Relaxed structures from a DFT study of interstitial H near the interface of amorphous HfO2 on amorphous InGaZnO4

They can include metastable forms and reference structures, such as a clean host or a free molecule. Learned potentials proposed many of the starting structures, and made any amorphous part.

A periodic cell (Ga20HHf40In20O160Zn20, charge +1), relaxed in r2SCAN:
261
Lattice="11 0 0 0 11 0 0 0 26.3517" pbc="T T T"
O 7.844 1.035 0.05
O 6.032 8.392 0.102
In 1.704 9.307 0.231
O 4.353 5.703 0.435
O 5.155 0.08 0.456
Ga 0.848 4.33 0.718
O 3.42 8.263 0.67
In 9.499 2.164 0.886
O 10.356 5.59 0.89
Zn 5.216 2.017 0.997
O 0.201 7.956 1.114
O 7.611 9.773 1.528
Zn 6.973 7.522 1.607
O 7.168 5.44 1.698
In 4.824 9.565 1.82
O 0.731 10.293 1.846
In 1.87 1.04 1.909
In 9.684 9.568 1.864
O 0.733 2.837 1.982
O 1.828 5.358 1.987
Zn 7.251 0.593 2.064
O 3.645 2.152 2.198
In 3.627 6.598 2.217
O 6.614 2.424 2.342
Ga 8.98 5.517 2.254
O 8.786 7.466 2.304
Ga 0.644 6.769 2.471
O 9.244 0.855 2.639
O 9.212 3.665 2.653
O 5.348 7.751 2.788
O 3.191 10.444 2.834
Zn 2.94 3.773 2.902
Zn 6.177 4.209 2.89
O 1.977 7.823 3.135
O 5.839 10.863 3.399
O 4.498 4.882 3.464
O 10.453 5.935 3.646
Ga 1.605 9.613 3.582
Zn 4.22 0.937 3.715
Zn 8.13 2.447 3.837
In 0.099 3.849 3.789
O 10.336 9.303 3.93
O 1.229 0.618 4.097
O 7.674 5.996 4.523
In 9.13 7.614 4.525
In 10.197 0.393 4.595
O 1.99 3.999 4.595
In 5.791 7.19 4.756
Ga 6.839 10.387 4.84
O 6.771 3.273 5.027
O 3.674 6.817 4.961
O 7.296 8.66 4.986
O 8.175 0.687 5.224
O 10.216 2.639 5.206
O 3.746 1.735 5.399
O 2.064 9.43 5.446
In 3.654 4.8 5.556
Ga 7.277 4.814 5.879
In 2.032 0.624 6.094
Zn 5.439 2.161 6.07
Ga 3.007 8.011 6.139
O 5.989 0.092 6.336
O 5.652 5.603 6.319
O 9.936 7.531 6.479
O 10.971 10.76 6.502
O 4.772 8.466 6.715
Zn 0.404 8.818 6.765
Ga 10.662 3.065 6.945
Ga 7.758 0.982 7.082
O 0.094 4.777 7.445
O 8.356 4.903 7.379
O 1.84 7.447 7.431
Ga 4.901 10.135 7.477
O 1.021 1.931 7.624
O 3.298 4.487 7.587
Ga 9.781 6.108 7.584
O 6.484 2.25 7.703
Zn 5.583 6.963 7.723
O 3.167 10.726 7.71
O 9.214 2.178 7.765
Zn 1.768 5.616 8.092
O 8.482 10.609 8.082
In 10.421 0.414 8.45
O 7.227 7.271 8.688
O 0.623 9.564 8.845
In 7.826 3.473 8.908
O 5.779 10.389 9.052
Zn 2.072 2.276 9.164
Ga 4.234 4.522 9.26
O 4.54 6.436 9.256
O 10.262 6.691 9.333
In 7.597 9.19 9.263
Ga 2.412 9.997 9.258
Zn 5.542 1.38 9.431
O 3.975 2.663 9.552
O 6.132 4.478 10.005
O 3.677 8.902 10.008
O 2.435 5.391 10.115
Ga 10.933 8.339 10.057
O 2.211 0.465 10.301
O 7.21 1.966 10.274
O 10.114 0.962 10.425
In 6.362 6.588 10.54
Ga 3.19 7.137 10.527
O 9.02 3.995 10.592
O 9.318 9.056 10.609
Ga 9.653 5.708 10.787
O 1.373 2.745 10.955
O 1.425 7.892 11.061
O 6.541 8.76 11.122
Ga 4.962 9.828 11.108
O 5.127 0.651 11.306
In 8.322 0.639 11.355
Zn 0.684 0.626 11.531
In 3.455 1.809 11.577
Ga 1.753 4.403 11.627
Zn 6.829 3.351 11.69
O 8.208 6.458 11.651
O 0.032 5.21 11.897
O 4.59 6.745 11.88
O 3.556 3.893 12.112
In 9.932 3.212 12.404
In 8.64 8.474 12.557
O 0.383 9.971 12.565
O 4.296 9.391 12.793
O 8.023 2.183 12.87
Ga 4.502 5.211 12.861
Ga 1.112 8.331 12.944
O 8.136 10.513 13.046
O 6.235 4.541 13.132
O 10.901 1.578 13.206
O 2.797 1.004 13.389
O 10.439 7.502 13.354
O 2.039 6.717 13.457
Zn 5.6 8.221 13.465
O 1.279 3.958 13.562
Zn 7.812 5.779 13.647
O 7.332 7.655 13.95
O 9.435 4.593 13.959
Zn 10.458 10.746 13.99
Hf 0.247 5.721 14.109
Zn 3.351 10.29 14.185
Hf 1.544 2.166 14.426
Hf 7.593 0.988 14.626
O 4.257 5.494 14.687
O 1.903 8.88 14.777
O 5.792 2.296 15.061
Hf 2.997 7.106 15.268
O 4.737 8.154 15.277
Hf 5.696 4.26 15.377
O 9.174 10.946 15.39
O 0.854 0.328 15.586
O 7.354 5.251 15.639
H 7.652 8.031 15.641
O 8.593 2.383 15.727
O 6.314 10.887 15.733
O 2.998 2.637 15.829
O 1.654 5.623 15.832
O 0.259 2.827 15.898
O 10.209 6.044 15.884
O 3.793 10.587 16.109
Hf 9.174 4.317 16.177
Hf 4.624 1.349 16.501
Hf 10.172 1.228 16.631
O 7.516 8.308 16.591
Hf 5.605 9.239 16.714
Hf 1.24 9.657 16.736
O 2.394 7.823 17.145
O 10.769 8.239 17.123
O 5.388 4.271 17.329
Hf 1.784 3.36 17.433
Hf 0.584 6.382 17.446
O 10.847 4.318 17.631
O 10.445 10.58 17.846
O 8.26 4.611 17.931
O 5.141 7.451 17.872
O 5.851 1.474 18.051
Hf 9.018 8.807 18.113
Hf 6.615 6.042 18.177
O 9.318 1.986 18.311
O 3.456 2.296 18.266
O 2.254 10.251 18.29
O 1.007 1.89 18.477
O 2.072 5.147 18.552
O 5.052 9.919 18.591
O 7.912 10.403 18.596
O 8.042 7.229 19.027
Hf 3.498 8.486 19.038
Hf 5.173 3.197 19.186
Hf 9.759 3.817 19.293
O 10.534 6.102 19.292
Hf 2.517 0.829 19.639
Hf 9.589 0.455 19.651
O 5.76 5.273 19.718
O 1.602 7.769 19.675
Hf 6.263 0.233 19.792
O 9.919 8.85 19.955
O 6.805 2.509 20.183
O 4.518 1.27 20.365
Hf 1.33 5.76 20.381
O 8.541 4.827 20.497
O 0.443 0.163 20.567
O 2.935 9.919 20.595
O 0.392 4.009 20.675
O 4.204 7.568 20.659
O 9.62 2.24 20.777
O 4.101 3.817 20.803
Hf 9.206 6.733 20.847
O 8.06 0.175 20.954
Hf 0.729 9.118 21.045
O 2.214 1.974 21.338
O 5.936 9.909 21.456
Hf 4.603 5.7 21.634
O 0.096 7.004 21.734
Hf 7.519 3.545 21.755
O 7.84 7.812 21.821
Hf 0.334 2.235 21.87
O 2.484 5.916 21.997
Hf 4.074 2.318 22.321
O 6.456 5.187 22.283
Hf 4.123 9.213 22.264
Hf 7.854 9.761 22.405
O 10.039 9.534 22.542
O 2.026 8.674 22.585
O 3.981 0.208 22.829
O 8.906 5.603 22.839
O 6.111 2.421 22.865
O 5.037 7.373 23.09
O 4.096 4.279 23.223
O 8.66 2.878 23.289
O 0.566 0.802 23.431
O 0.365 3.392 23.505
Hf 7.216 6.697 23.545
Hf 1.479 6.953 23.468
O 8.48 0.077 24.013
O 7.229 8.727 24.11
O 3.21 2.096 24.277
Hf 9.642 4.414 24.357
Hf 10.364 10.402 24.367
O 6.085 0.282 24.548
O 3.914 9.255 24.502
Hf 7.243 1.993 24.593
O 0.048 6.009 24.599
O 2.909 6.341 24.706
Hf 4.086 0.231 24.867
O 5.86 5.825 24.879
O 0.578 8.609 24.878
Hf 1.161 2.049 24.992
Hf 3.973 4.339 25.194
O 8.457 6.314 25.253
Hf 4.55 7.41 25.321
O 8.2 3.59 25.642
O 5.527 3.03 25.707
Hf 7.245 10.01 25.783
O 10.753 0.789 25.901
O 10.714 3.333 25.918
Hf 10.119 7.261 25.879
O 9.271 9.231 25.902
O 2.23 3.672 26.005
O 2.346 0.378 26.107
Zn 6.857 4.868 26.243

A periodic cell (Ga20HHf40In20O160Zn20, charge -1), relaxed in r2SCAN:
261
Lattice="11 0 0 0 11 0 0 0 26.3517" pbc="T T T"
O 7.826 1.051 0.061
O 6.021 8.402 0.118
In 1.705 9.322 0.227
O 4.359 5.716 0.442
O 5.157 0.088 0.456
Ga 0.859 4.349 0.72
O 3.412 8.271 0.677
In 9.482 2.186 0.874
O 10.367 5.613 0.912
Zn 5.218 2.026 0.989
O 0.194 7.977 1.12
O 7.607 9.782 1.541
Zn 6.971 7.524 1.605
O 7.166 5.442 1.708
In 4.824 9.57 1.814
O 0.731 10.307 1.848
In 1.867 1.053 1.898
In 9.682 9.58 1.86
O 0.76 2.864 1.996
O 1.834 5.378 1.988
Zn 7.248 0.604 2.066
O 3.647 2.158 2.194
In 3.631 6.605 2.218
O 6.613 2.433 2.34
Ga 8.978 5.529 2.262
O 8.78 7.474 2.316
Ga 0.638 6.779 2.466
O 9.243 0.878 2.644
O 9.216 3.677 2.654
O 5.351 7.76 2.795
O 3.191 10.454 2.827
Zn 2.931 3.777 2.896
Zn 6.18 4.211 2.909
O 1.97 7.834 3.136
O 5.835 10.87 3.397
O 4.494 4.877 3.463
Ga 1.608 9.625 3.578
Zn 4.218 0.946 3.712
O 10.456 5.947 3.654
Zn 8.138 2.448 3.837
In 0.096 3.86 3.797
O 10.328 9.314 3.928
O 1.228 0.628 4.097
O 7.682 6.002 4.531
In 9.135 7.622 4.534
In 10.198 0.396 4.603
O 1.988 4.011 4.592
In 5.797 7.2 4.763
Ga 6.837 10.396 4.837
O 3.678 6.821 4.942
O 6.769 3.287 5.011
O 7.301 8.67 4.983
O 8.173 0.692 5.224
O 10.211 2.644 5.207
O 3.744 1.744 5.394
O 2.079 9.441 5.435
In 3.656 4.807 5.553
Ga 7.282 4.816 5.885
In 2.033 0.624 6.097
Zn 5.438 2.164 6.073
Ga 3.009 8.013 6.123
O 5.973 0.1 6.319
O 5.657 5.612 6.309
O 9.934 7.526 6.486
O 10.979 10.75 6.503
O 4.776 8.468 6.7
Zn 0.405 8.806 6.796
Ga 10.657 3.064 6.952
Ga 7.757 0.975 7.09
O 0.091 4.779 7.438
O 8.364 4.887 7.379
O 1.841 7.431 7.4
Ga 4.893 10.138 7.471
O 1.024 1.931 7.611
O 3.303 4.487 7.572
Ga 9.773 6.111 7.606
O 6.497 2.257 7.689
Zn 5.595 6.97 7.725
O 3.155 10.717 7.71
O 9.22 2.163 7.767
O 8.492 10.582 8.044
Zn 1.767 5.607 8.102
In 10.421 0.393 8.458
O 7.248 7.266 8.662
O 0.615 9.53 8.84
In 7.834 3.459 8.926
O 5.794 10.412 9.017
Zn 2.062 2.247 9.169
O 4.548 6.425 9.236
Ga 4.232 4.513 9.26
O 10.288 6.682 9.342
In 7.597 9.19 9.262
Ga 2.4 9.983 9.267
Zn 5.542 1.38 9.446
O 3.971 2.65 9.527
O 6.136 4.468 9.991
O 3.689 8.894 9.974
O 2.441 5.376 10.089
Ga 10.933 8.336 10.103
O 2.163 0.441 10.305
O 7.222 1.935 10.274
O 10.125 0.942 10.419
In 6.375 6.588 10.544
Ga 3.204 7.126 10.517
O 9.034 3.971 10.594
O 9.306 9.056 10.607
Ga 9.67 5.688 10.799
O 1.4 2.733 10.946
O 1.459 7.886 11.055
O 6.508 8.75 11.057
Ga 4.955 9.818 11.105
O 5.084 0.644 11.284
In 8.359 0.634 11.4
Zn 0.653 0.564 11.598
In 3.421 1.804 11.581
Ga 1.771 4.386 11.627
O 8.222 6.454 11.607
Zn 6.847 3.353 11.687
O 4.578 6.726 11.848
O 0.054 5.157 11.877
O 3.576 3.899 12.087
In 9.954 3.194 12.442
O 0.302 9.9 12.544
In 8.688 8.485 12.594
O 4.29 9.388 12.783
O 8.021 2.2 12.865
Ga 4.51 5.216 12.866
Ga 1.13 8.303 12.957
O 8 10.496 13.04
O 6.244 4.542 13.12
O 10.867 1.518 13.211
O 10.47 7.397 13.24
O 2.757 0.981 13.37
O 2.065 6.676 13.469
Zn 5.612 8.272 13.493
O 1.277 3.913 13.553
Zn 7.822 5.798 13.649
O 7.303 7.633 13.835
O 9.437 4.61 13.955
Hf 0.283 5.679 14.111
Zn 3.388 10.293 14.204
Zn 10.521 10.415 14.233
Hf 1.488 2.1 14.443
Hf 7.521 1.018 14.619
O 4.282 5.488 14.691
O 1.979 8.864 14.723
O 5.727 2.292 15.04
Hf 3.02 7.1 15.29
O 4.751 8.158 15.295
H 10.607 9.159 15.262
O 9.065 0.091 15.399
Hf 5.725 4.261 15.375
O 7.361 5.288 15.641
O 0.846 0.423 15.655
O 8.482 2.486 15.737
O 6.264 10.871 15.745
O 2.949 2.625 15.824
O 0.175 2.895 15.867
O 1.695 5.581 15.864
O 10.258 6.069 15.871
O 3.704 10.639 16.101
Hf 9.17 4.358 16.181
Hf 4.583 1.334 16.496
Hf 10.101 1.278 16.614
Hf 1.101 9.608 16.672
Hf 5.706 9.165 16.754
O 7.382 8.124 16.979
O 2.304 7.827 17.117
O 5.394 4.31 17.313
Hf 1.766 3.382 17.408
O 10.729 8.18 17.38
Hf 0.588 6.372 17.469
O 10.84 4.338 17.65
O 10.358 10.602 17.817
O 4.959 7.438 17.895
O 8.272 4.704 17.955
O 5.827 1.5 18.055
Hf 6.653 6.177 18.126
Hf 8.929 8.774 18.177
O 9.284 2.03 18.319
O 3.438 2.327 18.261
O 2.154 10.241 18.281
O 0.984 1.929 18.488
O 2.076 5.137 18.58
O 5.045 9.933 18.595
O 7.883 10.44 18.647
Hf 3.455 8.517 18.992
Hf 5.167 3.254 19.144
O 8.035 7.196 19.215
Hf 9.757 3.849 19.31
O 10.539 6.074 19.358
Hf 9.554 0.472 19.633
Hf 2.48 0.835 19.592
O 5.753 5.341 19.684
O 1.604 7.757 19.704
Hf 6.232 0.262 19.784
O 9.886 8.869 20.035
O 6.777 2.538 20.172
O 4.489 1.286 20.364
Hf 1.339 5.749 20.396
O 0.408 0.187 20.576
O 8.564 4.819 20.566
O 2.897 9.945 20.594
O 0.398 4.001 20.715
O 4.197 7.63 20.665
O 9.602 2.253 20.78
O 4.103 3.85 20.783
Hf 9.212 6.737 20.911
O 8.041 0.217 20.985
Hf 0.727 9.131 21.027
O 2.201 1.976 21.328
O 5.927 9.927 21.471
Hf 4.629 5.74 21.577
Hf 7.49 3.54 21.741
O 0.117 7.015 21.775
Hf 0.321 2.219 21.853
O 7.835 7.835 21.875
O 2.51 5.944 22.003
Hf 4.112 9.221 22.232
Hf 4.053 2.331 22.285
O 6.464 5.21 22.281
Hf 7.844 9.789 22.41
O 2.015 8.703 22.598
O 10.02 9.55 22.586
O 3.965 0.222 22.825
O 6.093 2.42 22.872
O 8.915 5.66 22.894
O 5.038 7.392 23.095
O 4.1 4.289 23.205
O 8.638 2.907 23.291
O 0.566 0.806 23.449
O 0.341 3.385 23.511
Hf 1.483 6.976 23.456
Hf 7.207 6.723 23.561
O 8.469 0.109 24.035
O 7.214 8.755 24.137
O 3.2 2.115 24.271
Hf 9.647 4.42 24.354
Hf 10.355 10.418 24.377
O 3.902 9.267 24.513
O 6.075 0.297 24.55
Hf 7.231 2.007 24.587
O 0.054 6.022 24.615
O 2.911 6.346 24.714
Hf 4.077 0.245 24.846
O 5.847 5.828 24.881
O 0.572 8.629 24.891
Hf 1.157 2.071 24.99
Hf 3.975 4.355 25.166
O 8.437 6.344 25.301
Hf 4.541 7.422 25.315
O 5.53 3.046 25.705
O 8.208 3.597 25.655
Hf 7.231 10.028 25.79
O 10.747 0.825 25.922
O 10.719 3.363 25.933
Hf 10.116 7.273 25.883
O 9.267 9.253 25.92
O 2.235 3.689 26.002
O 2.343 0.392 26.108
Zn 6.854 4.881 26.246

A periodic cell (Ga20HHf40In20O160Zn20, charge -1), relaxed in r2SCAN:
261
Lattice="11 0 0 0 11 0 0 0 26.3517" pbc="T T T"
O 7.899 1.029 0.054
O 6.07 8.386 0.099
In 1.739 9.311 0.23
O 5.196 0.078 0.474
O 4.382 5.707 0.454
Ga 0.876 4.338 0.73
O 3.445 8.258 0.687
In 9.543 2.154 0.905
O 10.386 5.596 0.889
Zn 5.246 2.019 1.012
O 0.219 7.963 1.121
O 7.636 9.766 1.533
Zn 6.991 7.492 1.597
O 7.188 5.415 1.705
In 4.849 9.557 1.823
O 0.757 10.289 1.845
In 1.891 1.035 1.919
In 9.706 9.566 1.857
O 0.768 2.84 1.996
O 1.849 5.364 1.994
Zn 7.281 0.591 2.054
O 3.669 2.138 2.2
Ga 9.003 5.507 2.236
In 3.652 6.586 2.242
O 6.659 2.417 2.344
O 8.8 7.452 2.3
Ga 0.657 6.766 2.47
O 9.278 0.835 2.638
O 9.238 3.655 2.647
O 5.378 7.743 2.79
O 3.21 10.432 2.84
Zn 2.949 3.756 2.895
Zn 6.216 4.192 2.938
O 1.987 7.821 3.133
O 5.854 10.858 3.371
O 4.512 4.846 3.457
O 10.466 5.928 3.642
Ga 1.615 9.607 3.577
Zn 4.237 0.922 3.722
In 0.108 3.844 3.804
Zn 8.164 2.439 3.864
O 10.351 9.287 3.919
O 1.235 0.617 4.092
O 7.68 5.993 4.541
In 9.141 7.601 4.519
In 10.203 0.371 4.596
O 1.997 3.994 4.581
In 5.806 7.203 4.771
Ga 6.858 10.391 4.81
O 3.683 6.793 4.905
O 6.765 3.288 5.001
O 7.32 8.667 4.965
O 8.179 0.691 5.212
O 10.185 2.624 5.189
O 3.735 1.745 5.38
O 2.069 9.416 5.429
In 3.666 4.783 5.545
Ga 7.27 4.808 5.893
In 2.028 0.621 6.092
Zn 5.427 2.163 6.064
Ga 3.002 7.977 6.09
O 5.957 0.107 6.256
O 5.646 5.605 6.309
O 9.928 7.505 6.473
O 10.977 10.736 6.482
O 4.776 8.449 6.643
Zn 0.41 8.782 6.766
Ga 10.62 3.031 6.944
Ga 7.732 0.96 7.087
O 0.081 4.75 7.37
O 8.336 4.875 7.396
O 1.834 7.376 7.355
Ga 4.888 10.126 7.405
O 1.003 1.919 7.595
O 3.29 4.419 7.551
Ga 9.769 6.072 7.572
O 6.473 2.245 7.681
Zn 5.575 6.966 7.723
O 3.155 10.698 7.676
O 9.185 2.154 7.774
O 8.481 10.556 8.012
Zn 1.755 5.555 8.065
In 10.409 0.358 8.434
O 7.187 7.273 8.708
O 0.623 9.496 8.788
In 7.771 3.448 8.942
O 5.805 10.42 8.92
Zn 2.041 2.263 9.152
Ga 4.207 4.51 9.248
O 4.475 6.411 9.175
Ga 2.4 9.987 9.246
O 10.265 6.603 9.312
In 7.545 9.208 9.265
Zn 5.457 1.302 9.447
O 3.952 2.656 9.56
O 6.096 4.483 10.007
Ga 10.913 8.277 10.008
O 3.653 8.877 9.98
O 2.382 5.329 10.058
O 2.125 0.472 10.227
O 7.101 1.944 10.295
O 10.082 0.913 10.377
Ga 3.136 7.09 10.469
O 9.303 8.977 10.538
O 8.992 3.935 10.617
In 6.302 6.617 10.578
Ga 9.621 5.66 10.788
O 1.373 2.731 10.952
O 1.397 7.842 11.006
O 6.466 8.809 11.089
O 4.937 0.545 11.255
Ga 4.814 9.714 11.271
In 8.297 0.674 11.352
Zn 0.637 0.658 11.532
In 3.38 1.845 11.581
Ga 1.697 4.394 11.639
O 8.175 6.418 11.62
Zn 6.714 3.358 11.722
O 4.498 6.685 11.753
O 0.001 5.199 11.914
O 3.48 3.935 12.182
In 9.765 3.251 12.537
In 8.624 8.409 12.505
O 0.519 10.014 12.589
O 7.851 2.135 12.9
Ga 4.427 5.295 12.907
Ga 1.157 8.336 12.904
O 4.014 9.224 12.867
O 8.481 10.475 12.965
O 10.772 1.598 13.187
O 6.158 4.558 13.162
O 10.462 7.524 13.324
O 2.658 1.098 13.37
O 2.077 6.731 13.436
H 6.113 10.606 13.531
O 1.166 3.945 13.642
Zn 7.679 5.885 13.768
O 7.204 7.73 13.808
Zn 5.739 8.955 13.866
Zn 10.279 10.716 13.89
O 9.361 4.68 13.999
Hf 0.272 5.78 14.131
Zn 3.166 10.371 14.142
Hf 1.39 2.148 14.497
Hf 7.292 0.863 14.624
O 4.296 5.587 14.744
O 1.843 8.863 14.805
O 5.575 2.248 15.101
Hf 3.093 7.26 15.279
Hf 5.655 4.234 15.402
O 8.838 10.847 15.407
O 0.56 0.308 15.509
O 4.808 8.363 15.525
O 8.373 2.379 15.695
O 7.332 5.198 15.693
O 1.697 5.779 15.804
O 2.816 2.653 15.906
O 10.235 6.006 15.921
O 0.016 2.787 15.954
O 6.055 10.898 15.982
O 3.217 10.827 16.063
Hf 9.191 4.26 16.168
Hf 9.874 1.145 16.533
Hf 4.494 1.256 16.58
Hf 1.3 9.762 16.703
O 7.569 7.83 16.941
O 10.829 8.258 17.136
Hf 6.016 9.102 17.051
O 2.457 7.882 17.184
O 5.382 4.313 17.352
Hf 0.639 6.422 17.424
Hf 1.738 3.317 17.543
O 10.897 4.343 17.683
O 10.332 10.587 17.804
O 8.324 4.587 17.966
O 5.856 1.531 18.099
Hf 6.787 6.089 18.129
O 5.173 7.486 18.073
Hf 9.036 8.681 18.14
O 9.277 1.927 18.322
O 3.449 2.272 18.323
O 7.587 10.09 18.377
O 2.152 10.274 18.402
O 2.127 5.133 18.568
O 4.927 10.04 18.597
O 0.974 1.957 18.738
Hf 3.526 8.52 19.034
Hf 5.223 3.251 19.18
Hf 9.812 3.714 19.286
O 10.603 6.179 19.33
O 8.143 7.146 19.26
Hf 6.291 0.274 19.731
Hf 9.816 0.391 19.663
Hf 2.574 0.824 19.729
O 5.847 5.292 19.721
O 1.672 7.772 19.73
O 9.998 9.066 19.944
O 6.836 2.524 20.225
O 4.562 1.277 20.431
Hf 1.38 5.762 20.368
O 8.652 4.73 20.541
O 0.577 0.181 20.684
O 0.401 4.047 20.736
O 4.259 7.616 20.708
O 2.979 9.923 20.661
O 8.143 0.074 20.755
O 9.726 2.161 20.782
O 4.151 3.844 20.809
Hf 9.267 6.621 20.934
Hf 0.814 9.113 21.069
O 2.282 2.022 21.411
O 6.003 9.943 21.486
Hf 4.674 5.73 21.582
Hf 7.531 3.569 21.778
O 0.152 7.034 21.773
Hf 0.396 2.265 21.897
O 7.95 7.815 21.877
O 2.543 5.92 21.991
Hf 4.132 2.34 22.337
O 6.508 5.229 22.296
Hf 4.194 9.22 22.28
Hf 7.92 9.772 22.351
O 2.094 8.671 22.638
O 10.103 9.566 22.561
O 4.022 0.224 22.864
O 6.167 2.431 22.915
O 8.939 5.596 22.873
O 5.103 7.393 23.127
O 4.16 4.293 23.226
O 8.73 2.886 23.273
O 0.62 0.825 23.471
O 0.418 3.413 23.549
Hf 1.535 6.941 23.455
Hf 7.247 6.733 23.582
O 8.521 0.13 23.971
O 7.283 8.776 24.099
O 3.273 2.129 24.321
Hf 9.691 4.413 24.372
Hf 10.399 10.424 24.37
O 3.964 9.264 24.54
O 6.127 0.303 24.578
Hf 7.33 1.977 24.583
O 0.09 6.018 24.609
O 2.951 6.323 24.716
Hf 4.13 0.242 24.883
O 5.899 5.827 24.905
O 0.608 8.63 24.891
Hf 1.208 2.058 25.023
Hf 4.003 4.336 25.188
O 8.49 6.356 25.268
Hf 4.576 7.401 25.337
O 8.238 3.595 25.631
O 5.573 3.063 25.754
Hf 7.269 10.009 25.784
O 10.796 0.799 25.93
O 10.745 3.332 25.943
Hf 10.157 7.279 25.871
O 9.302 9.258 25.901
O 2.26 3.686 26.026
O 2.384 0.385 26.123
Zn 6.83 4.796 26.269
